Relaxed structures: In0.625Ga0.375As/In0.125Al0.75Ga0.125As0.875P0.125 on InP(110)

Each layer is strained to the substrate's lattice, and an alloy is one quasirandom cell.

Bulk In0.125Al0.75Ga0.125As0.875P0.125, strained in its (110) plane (12 Al, 14 As, 2 Ga, 2 In and 2 P atoms), relaxed in r2SCAN+rVV10:
32
Lattice="8.3226 0 0 0 11.77 0 0 0 7.9039" pbc="T T T"
P 2.087 4.529 0.908
As 6.236 4.451 0.995
Al 0.037 5.855 0.973
Al 4.126 5.895 1.013
As 1.989 10.22 0.988
As 6.339 10.192 0.988
In 4.178 11.702 0.965
Al 8.307 11.718 0.978
In 2.064 2.961 2.941
As 8.226 1.414 2.959
As 4.257 1.498 3.04
Al 6.258 2.952 2.976
As 0.001 7.339 2.966
P 4.155 7.357 2.954
Al 6.207 8.738 2.976
Ga 2.106 8.756 2.98
As 6.247 4.469 4.933
Al 4.173 5.935 4.908
Al 8.315 5.885 4.948
As 2.086 10.306 4.939
As 6.234 10.28 4.946
As 2.083 4.552 5.021
Ga 4.168 11.749 4.962
Al 8.311 11.733 4.953
As 4.149 1.593 6.843
As 0.013 1.505 6.925
Al 2.077 3.013 6.945
Al 6.249 2.961 6.906
As 4.165 7.384 6.922
As 8.32 7.362 6.908
Al 2.069 8.782 6.897
Al 6.254 8.771 6.905

A superlattice of the two layers (24 Al, 60 As, 16 Ga, 24 In and 4 P atoms), relaxed in r2SCAN:
128
Lattice="8.3226 0 0 0 11.77 0 0 0 32.6367" pbc="T T T"
As 6.143 4.367 0.949
In 0.004 0.019 0.993
As 2.182 4.365 0.974
Ga 4.162 5.84 0.996
In 0.002 5.85 1.035
As 2.08 10.201 0.988
As 6.245 10.21 1
In 4.159 0.008 1.069
As 4.164 7.132 3.122
As 0.001 1.453 3.178
In 2.121 2.976 3.207
In 6.204 2.978 3.188
In 2.123 8.757 3.179
In 6.203 8.759 3.184
As 4.163 1.34 3.333
As 0.001 7.253 3.251
As 2.079 4.593 5.276
As 6.246 4.59 5.266
Ga 0.001 5.945 5.305
Ga 4.164 5.926 5.284
In 0.001 11.686 5.3
Ga 4.163 11.676 5.33
As 2.187 10.22 5.363
As 6.138 10.221 5.368
As 4.163 1.375 7.274
In 2.12 2.984 7.328
In 6.206 2.983 7.324
As 0.001 7.426 7.277
Ga 2.117 8.75 7.341
Ga 6.209 8.75 7.343
As 0.002 1.487 7.376
As 4.163 7.319 7.369
Ga 4.164 5.902 9.447
As 2.081 10.119 9.382
As 6.245 10.12 9.383
In 4.163 11.685 9.445
As 2.19 4.463 9.472
As 6.136 4.46 9.471
In 0.001 5.914 9.453
In 0.002 11.693 9.456
As 0 1.436 11.601
In 2.125 2.958 11.623
In 6.201 2.963 11.63
As 4.166 7.155 11.584
In 2.121 8.759 11.623
In 6.205 8.767 11.626
As 4.164 1.307 11.683
As 8.322 7.27 11.699
As 2.075 4.563 13.701
As 6.252 4.561 13.717
Ga 0.003 5.921 13.724
Ga 4.162 5.909 13.72
Ga 4.159 11.698 13.724
As 2.177 10.24 13.792
As 6.15 10.248 13.796
In 0.007 11.724 13.76
As 4.153 1.437 15.649
As 0.003 7.348 15.736
In 2.085 3.035 15.817
In 6.245 2.993 15.812
As 4.16 7.346 15.77
Ga 6.24 8.742 15.751
Ga 2.084 8.758 15.764
As 0.016 1.423 15.922
In 4.181 11.66 17.747
P 2.091 4.659 17.805
Al 0.037 5.935 17.79
As 6.334 10.148 17.774
As 1.994 10.184 17.79
Al 8.304 11.659 17.828
As 6.232 4.578 17.915
Al 4.126 5.971 17.855
As 8.222 1.43 19.765
As 4.254 1.518 19.798
In 2.059 2.99 19.756
Al 6.257 2.98 19.804
As 0 7.387 19.795
P 4.155 7.407 19.795
Ga 2.108 8.779 19.811
Al 6.205 8.763 19.802
Al 4.171 5.955 21.729
Ga 4.168 0.023 21.754
Al 8.31 0.002 21.771
As 6.245 4.489 21.765
As 2.081 4.573 21.844
Al 8.313 5.907 21.76
As 2.085 10.349 21.752
As 6.234 10.323 21.756
As 0.012 1.538 23.74
As 4.149 1.624 23.652
Al 6.248 2.989 23.733
As 4.163 7.413 23.736
As 8.317 7.392 23.715
Al 2.068 8.814 23.707
Al 6.25 8.803 23.713
Al 2.076 3.043 23.767
P 2.086 4.559 25.63
As 6.233 4.482 25.717
Al 0.035 5.883 25.685
Al 4.123 5.925 25.734
As 1.987 10.248 25.706
As 6.336 10.221 25.704
In 4.175 11.735 25.687
Al 8.304 11.745 25.685
As 8.222 1.44 27.659
In 2.058 2.995 27.668
Al 6.256 2.983 27.693
P 4.151 7.389 27.674
As 8.322 7.359 27.679
Ga 2.1 8.778 27.697
Al 6.207 8.759 27.69
As 4.252 1.53 27.775
As 6.238 4.513 29.642
Al 4.172 5.967 29.628
Al 8.304 11.744 29.639
Al 8.311 5.926 29.677
As 2.088 10.327 29.656
As 6.229 10.294 29.661
Ga 4.173 11.748 29.681
As 2.086 4.595 29.75
As 0.001 1.6 31.516
As 4.16 1.56 31.578
Al 2.103 2.97 31.597
Al 6.22 2.967 31.57
As 8.317 7.471 31.586
Al 2.098 8.807 31.619
Al 6.225 8.811 31.64
As 4.168 7.388 31.661
